Relaxed structures: amorphous Ge37As11Te27Se25

A learned potential made each cell by melting and quenching, and DFT then relaxed it at 0 K.

A cell of the glass, with its volume free (As10Ge36Se24Te26), relaxed in r2SCAN+rVV10:
96
Lattice="14.0126 0 0 0 14.0126 0 0 0 14.0126" pbc="T T T"
Ge 5.896 12.89 0.035
Ge 2.996 7.588 0.293
Ge 6.93 9.227 0.51
Se 13.975 12.582 0.51
Te 13.511 8.875 0.736
Se 7.755 3.818 1.033
As 6.648 1.797 1.23
Ge 13.04 3.529 1.225
Ge 10.285 3.399 1.317
Se 3.142 9.731 1.329
Se 9.027 10.323 1.433
Te 5.03 6.39 1.504
Se 0.663 5.243 1.862
Ge 10.37 13.297 1.941
Ge 3.078 14.001 2.104
As 6.622 12.175 2.353
Ge 12.311 10.862 2.483
As 8.023 0.182 2.633
Ge 5.143 8.992 2.583
Ge 0.681 13.483 2.617
Te 3.463 2.523 2.674
Ge 12.915 7.041 2.778
Se 8.702 6.83 2.981
As 13.611 1.723 3.355
Ge 9.182 9.112 3.473
Ge 11.323 0.783 3.748
Se 0.364 11.445 3.841
Te 4.454 12.564 3.758
Ge 3.713 5.765 3.968
Se 0.838 7.851 4.148
Se 11.413 9.354 4.266
Ge 5.105 2.316 4.733
Ge 7.474 1.219 4.864
Te 9.714 2.663 4.853
Se 5.657 4.605 5.037
Se 7.656 9.956 5.116
Te 12.152 4.933 5.229
Se 4.361 7.914 5.155
As 8.386 6.151 5.265
Se 11.529 13.047 5.513
Ge 13.731 2.859 5.598
Ge 6.676 7.853 5.817
Ge 0.261 6.36 5.923
Ge 14.005 13.479 6.1
Te 1.866 4.241 6.2
Se 7.776 13.381 6.409
As 3.59 1.61 6.536
Te 10.212 7.539 6.669
Ge 1.209 9.836 6.738
Te 5.009 11.256 7.014
Ge 10.678 0.718 7.226
Se 13.166 1.553 7.557
Se 7.081 2.822 7.661
Ge 3.511 13.253 7.728
Te 13.674 7.908 7.938
Se 0.001 11.755 8.007
Te 10.144 5.15 8.124
Ge 4.762 2.791 8.317
Te 6.313 7.681 8.418
Ge 7.431 0.57 8.464
Te 3.183 9.571 8.672
Te 3.533 5.232 8.937
Se 8.743 11.314 8.878
As 10.634 12.831 9.192
Ge 8.201 6.222 9.486
Se 5.319 13.682 9.536
Ge 1.963 11.934 9.692
Se 2.269 1.427 10.19
Te 9.948 2.724 10.204
Se 13.689 4.523 10.162
As 9.044 0.274 10.405
Ge 1.862 3.781 10.528
As 1.708 7.97 10.46
Ge 12.297 11.104 10.469
As 4.654 1.792 10.588
Te 13.382 13.773 10.815
Te 11.682 7.903 11.03
Te 7.179 4.391 11.133
Ge 9.098 7.906 11.065
Ge 8.713 10.389 11.102
Ge 4.808 5.579 11.281
Te 0.938 10.187 11.618
Ge 12.347 3.055 11.719
Te 4.111 8.079 11.853
Te 6.324 10.868 12.357
Te 10.636 11.349 12.656
Te 3.122 4.241 12.823
Se 7.201 0.653 13.169
Ge 13.215 0.445 13.297
Te 7.95 7.138 13.274
Te 11.372 5.046 13.415
Ge 10.98 8.628 13.614
Se 0.605 2.319 13.722
Ge 0.766 6.41 13.654
Te 10.659 1.031 13.837
Se 3.605 13.508 13.826

A cell of the glass, with its volume free (As12Ge37Se25Te27), relaxed in r2SCAN+rVV10:
101
Lattice="14.5388 0 0 0 14.5388 0 0 0 14.5388" pbc="T T T"
Ge 6.445 8.609 0.544
Se 10.107 11.551 0.669
Te 0.866 10.523 0.76
Te 8.824 3.658 0.899
Ge 7.792 14.359 0.975
Ge 6.225 3.403 1.058
Ge 7.815 11.925 1.394
As 5.747 1.026 1.677
Ge 14.317 2.625 1.684
Ge 3.06 9.498 1.7
Ge 8.988 6.098 1.788
Se 13.15 13.469 1.928
Se 1.534 1.118 2.098
Se 9.621 0.578 2.326
Te 11.521 6.585 2.288
Ge 10.882 13.091 2.281
Te 4.406 11.658 2.367
Se 0.743 4.628 2.674
Te 5.218 5.077 2.807
Se 6.916 8.695 2.843
Ge 14.457 7.889 3.121
Se 12.57 2.166 3.336
Ge 10.901 9.356 3.27
Ge 2.494 2.929 3.598
Se 13.35 10.1 3.571
Ge 6.817 11.027 3.573
Se 2.4 8.339 3.672
Ge 7.551 5.636 3.791
Ge 13.734 0.003 4.097
Se 10.369 11.986 4.345
Ge 13.63 4.094 4.619
Se 8.818 3.771 4.676
Ge 2.95 10.89 4.797
Ge 11.573 6.048 5.191
Te 2.978 13.859 5.307
Ge 11.645 13.743 5.498
Se 10.581 8.46 5.665
Te 5.124 2.849 5.767
Se 7.269 6.829 5.845
Te 14.096 7.126 5.762
Te 7.058 13.624 5.844
Te 0.997 2.745 6.002
As 9.823 0.866 6.094
Ge 12.799 9.622 6.068
Se 4.889 10.194 6.077
Te 3.396 6.287 6.33
Ge 4.942 0.407 6.671
Ge 8.231 4.819 6.766
Se 1.279 10.53 7.171
Te 9.101 10.93 7.224
Te 11.885 2.008 7.321
Ge 1.222 5.082 7.473
As 12.643 12.61 7.527
Ge 1.874 12.808 7.473
Se 14.498 14.179 7.609
Ge 3.436 9.135 7.759
As 6.437 3.499 7.96
Te 10.279 5.666 8.192
As 7.527 12.802 8.286
Ge 9.283 0.04 8.355
Ge 4.671 5.228 8.351
Ge 11.645 14.362 8.904
Te 5.056 0.407 9.338
Se 2.824 3.901 9.296
Se 11.933 8.871 9.269
Ge 9.776 9.955 9.5
Ge 3.213 13.12 9.578
Ge 10.924 3.604 9.8
Te 0.964 7.639 9.837
Te 8.782 2.062 9.944
As 13.383 2.772 10.133
Te 4.106 10.735 10.191
Se 4.871 6.697 10.301
As 0.081 11.532 10.287
Te 7.962 8.604 10.662
Ge 2.689 5.853 10.765
Ge 12.632 10.312 11.043
Ge 1.719 9.852 11.102
Te 12.551 0.583 11.246
Te 10.458 11.841 11.225
As 12.7 6.085 11.407
Se 2.134 14.27 11.373
Te 6.084 3.34 11.67
Te 10.45 4.927 12.123
Ge 13.915 4.082 12.176
Ge 5.923 0.676 12.258
As 0.625 12.712 12.414
Ge 1.598 5.01 12.837
Ge 9.119 9.529 12.964
Te 8.433 0.308 13.066
As 2.32 11.03 13.233
Se 12.515 9.391 13.262
As 12.994 7.061 13.646
As 5.053 4.495 13.692
Te 6.739 10.873 13.759
Se 2.881 3.43 14.046
Se 0.88 6.96 14.025
Se 8.083 7.086 14.201
Se 4.55 0.373 14.268
Te 12.647 3.085 14.256
Te 4.034 7.896 14.407

A cell of the glass, with its volume free (As10Ge37Se25Te27), relaxed in r2SCAN+rVV10:
99
Lattice="14.2888 0 0 0 14.2888 0 0 0 14.2888" pbc="T T T"
Se 3.166 4.15 0.036
Se 12.172 4.008 0.068
Ge 14.093 10.45 0.191
Ge 5.686 4.877 0.292
Se 7.102 12.565 0.306
Ge 9.515 2.448 0.721
Ge 13.874 2.531 0.873
Se 3.487 11.915 1.198
Se 0.442 6.478 1.454
Se 9.148 4.862 1.642
Ge 1.266 4.245 1.705
Se 10.871 7.72 1.731
Se 10.667 11.952 1.673
Se 7.01 9.572 1.922
Ge 1.585 13.184 1.9
Te 6.963 1.829 2.036
Se 2.617 1.1 2.05
Ge 12.803 0.641 2.3
Ge 11.536 4.423 2.464
Ge 11.462 9.886 2.525
Se 13.872 9.924 2.556
Se 10.757 1.959 2.917
Te 3.306 8.844 3.129
Te 5.867 5.557 3.299
Ge 7.264 7.712 3.358
Ge 1.545 7.049 3.496
As 7.938 14.204 3.598
Ge 8.029 3.854 3.693
Ge 9.681 7.568 3.819
Te 5.662 12.8 3.801
Ge 0.108 12.743 3.979
Te 2.422 4.569 4.127
Se 14.229 1.136 4.406
Ge 7.981 11.003 4.494
Se 10.593 9.642 4.761
As 14.249 4.466 5.284
Te 13.899 7.141 5.303
Te 2.38 11.918 5.254
Se 10.054 5.897 5.372
Se 6.773 8.873 5.416
Se 11.075 13.393 5.607
Ge 4.123 9.437 5.674
As 7.583 1.077 5.855
Ge 5.464 14.094 6.046
Ge 12.499 0.921 6.065
Te 3.816 1.793 6.273
Se 11.486 3.051 6.382
Te 3.451 6.941 6.614
Te 7.058 4.963 7.124
Ge 9.188 13.908 7.069
Te 8.128 11.528 7.159
Ge 8.608 7.248 7.267
Se 13.949 10.228 7.279
As 0.905 4.254 7.574
As 2.289 13.405 7.617
As 4.666 12.562 7.853
Ge 0.608 6.783 8.11
Se 13.579 0.743 8.164
Ge 13.123 3.115 8.2
As 12.306 6.707 8.306
Ge 5.199 6.3 8.394
Te 5.559 2.139 8.505
Ge 12.402 9.12 8.781
Ge 1.195 11.437 8.778
Ge 9.204 3.913 8.89
Te 10.021 10.225 9.246
Se 6.298 8.233 9.304
Te 10.06 0.066 9.456
As 5.726 14.021 9.535
Se 9.438 6.312 9.693
Te 2.947 9.744 9.826
Te 2.11 0.893 10.004
Te 3.944 5.041 10.236
Te 12.028 3.585 10.528
Te 13.81 12.288 10.588
As 12.395 6.198 10.739
Te 7.684 2.917 10.883
Ge 7.364 6.713 10.857
Ge 13.355 9.792 10.957
Te 7.155 11.271 10.969
Te 0.767 6.095 11.129
As 3.883 13.855 11.262
Ge 1.182 8.68 11.403
Ge 8.124 14.038 11.37
Ge 6.041 4.787 11.832
Ge 9.447 10.221 11.988
Te 0.652 1.79 12.816
Se 4.878 1.132 12.893
Se 10.192 13.859 12.903
Te 8.493 7.878 12.99
Ge 2.913 11.652 13.096
Te 12.176 9.153 13.177
Ge 5.653 11.233 13.15
Se 1.787 9.214 13.718
Te 4.474 7.178 13.884
Ge 9.332 11.901 13.923
Te 0.167 13.026 13.928
Ge 6.287 8.956 14.012
Ge 2.938 1.755 14.076

A cell of the glass, with its volume free (As12Ge37Se25Te27), relaxed in r2SCAN+rVV10:
101
Lattice="14.5633 0 0 0 14.5633 0 0 0 14.5633" pbc="T T T"
Ge 12.549 9.657 0.002
Se 13.346 2.599 0.7
Te 0.501 9.874 0.81
Ge 6.606 5.945 0.863
Ge 10.046 6.53 1.012
Te 4.014 6.653 1.038
Se 0.37 5.896 1.12
Te 5.731 14.415 1.071
Ge 3.991 3.969 1.202
Ge 0.836 0.845 1.449
Te 12.815 13.045 1.355
Se 6.302 3.69 1.673
Te 11.516 8.555 2.144
Se 7.941 7.251 2.254
Ge 4.994 12.092 2.251
Ge 14.19 7.846 2.445
Te 9.759 0.8 2.465
Te 8.838 11.229 2.488
Te 2.313 13.069 2.633
Te 2.43 2.685 2.925
Ge 10.76 13.022 2.933
As 12.866 2.948 3.004
Ge 0.35 4.419 3.008
Ge 14.518 11.562 2.979
Te 11.386 5.127 3.286
Ge 8.908 4.18 4.137
Ge 5.997 0.749 4.619
Se 5.686 12.763 4.668
Ge 8.538 0.608 4.769
Te 1.534 5.871 4.905
Se 4.926 7.8 4.859
Ge 7.882 11.648 4.88
Te 14.44 0.423 4.989
Se 5.652 4.176 4.976
Se 1.671 9.568 4.986
Ge 2.55 0.011 5.063
Ge 14.328 8.028 5.114
As 11.417 12.928 5.321
Te 11.892 10.293 5.45
Te 9.094 6.385 5.606
Ge 6.512 6.307 5.782
Ge 0.36 11.417 5.959
Te 9.679 2.482 6.171
As 9.166 13.247 6.17
Ge 5.04 9.653 6.472
Te 7.803 9.732 6.607
As 2.508 2.49 6.752
Se 13.317 3.887 6.872
Se 2.586 12.792 6.895
Ge 4.857 3.242 7.013
Ge 1.068 4.479 7.124
Se 5.816 1.003 7.188
As 13.632 14.417 7.414
Ge 14.395 7.693 7.667
Ge 12.032 9.824 8.13
Ge 6.209 6.375 8.214
Ge 8.105 1.457 8.328
Ge 13.357 2.082 8.444
Se 12.091 7.431 8.361
Te 0.141 10.225 8.463
Ge 1.288 14.096 8.457
Se 4.688 8.206 8.741
Te 1.526 6.176 9.038
As 2.484 1.585 9.061
As 5.309 4.314 9.188
As 6.36 11.451 9.319
Se 11.185 1.818 9.444
Te 8.275 7.358 9.489
Te 10.413 11.547 9.466
Se 7.51 3.447 9.645
Te 3.768 11.368 9.797
Se 0.529 2.555 10.06
Ge 6.472 9.137 10.137
Se 0.997 13.099 10.642
As 13.196 13.655 10.71
Te 9.285 13.84 11.25
Te 5.298 0.006 11.442
Se 13.514 9.564 11.361
Ge 7.057 12.644 11.373
Ge 12.11 11.52 11.483
Ge 11.79 2.316 11.717
Te 12.974 4.585 11.74
Ge 5.763 5.538 11.755
Se 2.21 8.357 12.13
Ge 3.74 10.22 12.135
Se 5.468 3.184 12.491
Se 1.916 4.859 12.596
As 5.818 9.041 12.56
Se 12.909 0.385 12.7
Ge 3.637 6.535 12.833
As 12.356 8.002 12.797
Te 9.892 8.978 12.888
Se 10.042 2.763 13.214
Se 7.573 6.07 13.288
Te 2.065 0.975 13.478
Ge 3.383 3.26 13.496
Te 7.07 11.102 13.499
Ge 4.185 13.862 13.643
As 10.93 11.33 13.664
Se 3.035 11.741 13.905
Ge 11.718 4.388 14.129

A cell of the glass, with its volume free (As10Ge37Se25Te27), relaxed in r2SCAN+rVV10:
99
Lattice="14.2946 0 0 0 14.2946 0 0 0 14.2946" pbc="T T T"
Se 6.822 12.518 0.267
Se 3.868 9.905 0.425
Ge 12.234 9.557 0.759
Te 7.234 8.137 1.047
Ge 9.492 6.862 1.115
Te 12.166 13.647 1.12
Se 4.424 1.09 1.457
Se 7.873 2.839 1.488
Te 1.158 3.108 1.828
Se 5.044 4.73 1.837
Te 1.294 12.883 1.798
Ge 2.816 5.336 1.895
Te 0.392 8.746 1.944
Ge 5.396 13.278 2.012
Ge 12.938 6.385 2.074
Ge 3.609 11.59 2.074
Ge 9.269 4.616 2.168
Te 11.614 3.586 2.333
As 8.839 13.567 2.677
Ge 2.48 0.916 2.83
Se 10.866 7.709 2.867
As 13.092 10.352 3.292
As 9.556 11.285 3.443
Se 2.737 6.411 4.049
As 14.293 12.366 4.066
As 6.745 13.422 4.115
Te 10.707 0.491 4.249
Te 7.059 10.772 4.2
Ge 4.743 4.697 4.333
Te 3.673 10.367 4.333
Ge 8.309 4.705 4.452
Se 13.494 6.159 4.532
Ge 1.115 4.592 4.9
Te 7.074 2.469 4.98
Ge 12.372 3.919 4.958
Te 6.637 6.63 4.975
Te 3.529 0.282 5.246
Ge 10.315 12.439 5.509
Ge 12.377 9.373 5.575
As 1.742 11.519 5.695
Te 10.279 5.29 6.063
Te 0.746 9.032 6.147
Te 13.899 0.898 6.261
Ge 9.292 1.363 6.377
Se 12.258 11.657 6.619
Te 8.969 9.242 7.026
Se 8.644 13.351 6.98
As 5.071 8.862 7.125
Ge 1.959 1.307 7.165
As 3.008 3.548 7.356
Ge 5.903 5.233 7.536
Te 0.768 4.835 7.592
Se 3.992 6.817 7.694
Ge 11.662 0.919 7.827
Ge 9.237 3.563 7.892
Te 5.687 0.231 7.967
Se 3.577 10.475 8.226
Te 12.689 7.137 8.442
Ge 1.452 9.415 8.709
As 6.975 9.203 8.765
Ge 10.381 8.14 8.918
Se 11.509 3.17 8.995
Ge 6.981 6.798 9.325
Ge 5.965 11.924 9.268
Se 0.036 11.165 9.47
Se 11.799 13.49 9.539
Te 2.082 14.285 9.468
Te 4.012 3.787 9.817
Se 8.349 1.58 9.889
Ge 4.399 1.2 9.967
Se 9.254 6.405 10.063
Se 1.696 7.708 10.316
Se 10.707 10.096 10.486
Se 7.977 12.151 10.743
Ge 10.42 2.147 10.994
Ge 13.685 7.241 10.998
Ge 13.185 9.74 11.043
Ge 0.148 1.305 11.096
Te 4.18 11.933 11.384
Ge 7.518 0.006 11.503
Ge 12.1 0.4 11.594
Te 5.611 7.099 11.566
Te 0.062 3.877 11.661
As 5.182 0.557 12.22
Se 10.031 3.979 12.529
Ge 9.568 9.232 12.517
Te 5.772 3.176 12.655
Ge 7.059 8.865 12.819
Se 13.471 11.005 13.079
Ge 11.493 12.558 13.125
Se 1.137 0.543 13.16
Ge 2.125 3.522 13.324
Ge 5.58 10.887 13.315
Se 8.932 0.472 13.363
Te 11.138 7.221 13.355
Ge 8.223 2.75 13.454
Ge 13.209 1.424 13.99
Te 1.785 6.233 14.031
Se 9.776 10.958 14.114

A cell of the glass, with its volume free (As12Ge37Se25Te27), relaxed in r2SCAN+rVV10:
101
Lattice="14.3494 0 0 0 14.3494 0 0 0 14.3494" pbc="T T T"
Se 11.142 0.655 0.126
Ge 12.346 12.848 0.205
Ge 14.106 4.267 0.368
Te 7.309 1.573 0.543
As 3.459 2.407 0.708
Ge 1.282 1 1.062
Te 3.388 8.113 1.24
Te 4.695 10.608 1.371
Te 2.121 4.54 1.462
Ge 8.346 13.675 1.571
Ge 11.194 2.126 2.097
Ge 4.914 0.399 2.168
Ge 8.676 2.904 2.293
Te 7.47 5.268 2.344
Se 12.916 3.746 2.365
Ge 1.516 11.572 2.391
Te 7.947 9.504 2.61
Te 10.509 10.874 2.565
Te 13.259 12.512 2.595
Se 6.313 12.763 2.604
Se 10.562 6.488 3.246
As 0.066 8.434 3.23
Te 2.412 14.014 3.286
As 11.771 0.623 3.914
Ge 9.403 13.866 3.951
As 1.496 6.748 4.338
Ge 12.413 7.436 4.381
Ge 9.226 8.132 4.365
Ge 5.804 1.122 4.479
Se 8.174 1.843 4.491
Se 4.97 6.382 4.835
As 3.406 8.32 4.771
Te 0.824 10.39 4.8
Se 11.508 2.497 5.459
As 1.227 3.17 5.577
Te 11.193 9.555 5.596
Se 4.767 2.874 5.805
Se 12.962 5.693 5.831
Te 7.888 11.673 5.907
Ge 6.116 13.579 6.164
Te 3.989 12.051 6.291
Te 14.308 13.981 6.433
As 2.842 1.562 6.54
As 0.503 7.01 6.612
Te 7.909 7.36 6.556
As 5.815 10.086 6.633
Ge 13.569 2.149 6.653
Ge 4.04 6.013 7.015
Ge 1.778 4.979 7.15
Se 3.242 8.34 7.233
Te 10.335 13.803 7.513
Ge 10.06 8.339 7.706
Te 9.176 3.943 7.762
Se 13.347 10.926 8.398
Ge 12.882 13.269 8.468
Se 6.285 14.303 8.491
Ge 10.51 1.875 8.658
Se 5.47 5.57 8.778
Ge 3.213 2.268 8.936
Se 12.845 2.626 8.925
Ge 5.731 2.952 8.926
Se 11.571 6.959 8.885
Te 6.278 10.336 9.215
Se 9.581 10.03 9.311
Ge 4.57 12.576 9.263
Te 1.504 4.173 9.578
Ge 9.948 5.425 9.807
Ge 8.764 13.277 9.765
Se 2.209 0.191 9.924
Ge 11.792 10.378 10.115
Te 0.602 7.659 10.262
Ge 4.532 8.447 10.449
Se 9.337 1.191 10.629
Se 7.924 6.257 10.765
Ge 12.998 13.89 10.956
Se 11.094 12.362 11.304
As 11.594 4.774 11.523
Ge 13.005 8.769 11.522
Te 5.942 2.649 11.678
Se 2.897 10.135 11.652
Ge 3.25 0.283 12.07
Se 3.61 6.182 12.112
Te 5.585 13.293 12.065
Ge 11.962 1.602 12.218
Te 6.404 8.994 12.495
As 3.468 2.668 12.565
Te 0.092 2.644 12.75
Ge 11.792 6.965 12.698
Ge 1.798 7.895 12.721
Ge 14.148 12.66 12.844
Ge 8.375 5.834 13.095
Ge 4.673 10.945 13.061
Te 9.913 3.739 13.177
Te 14.004 10.105 13.608
Ge 5.007 7.037 13.823
Se 1.982 13.372 13.78
Se 8.523 12.326 13.946
Te 9.737 7.862 14.019
Ge 10.603 11.012 14.139
Se 13.633 6.573 14.247
As 6.374 4.993 14.311
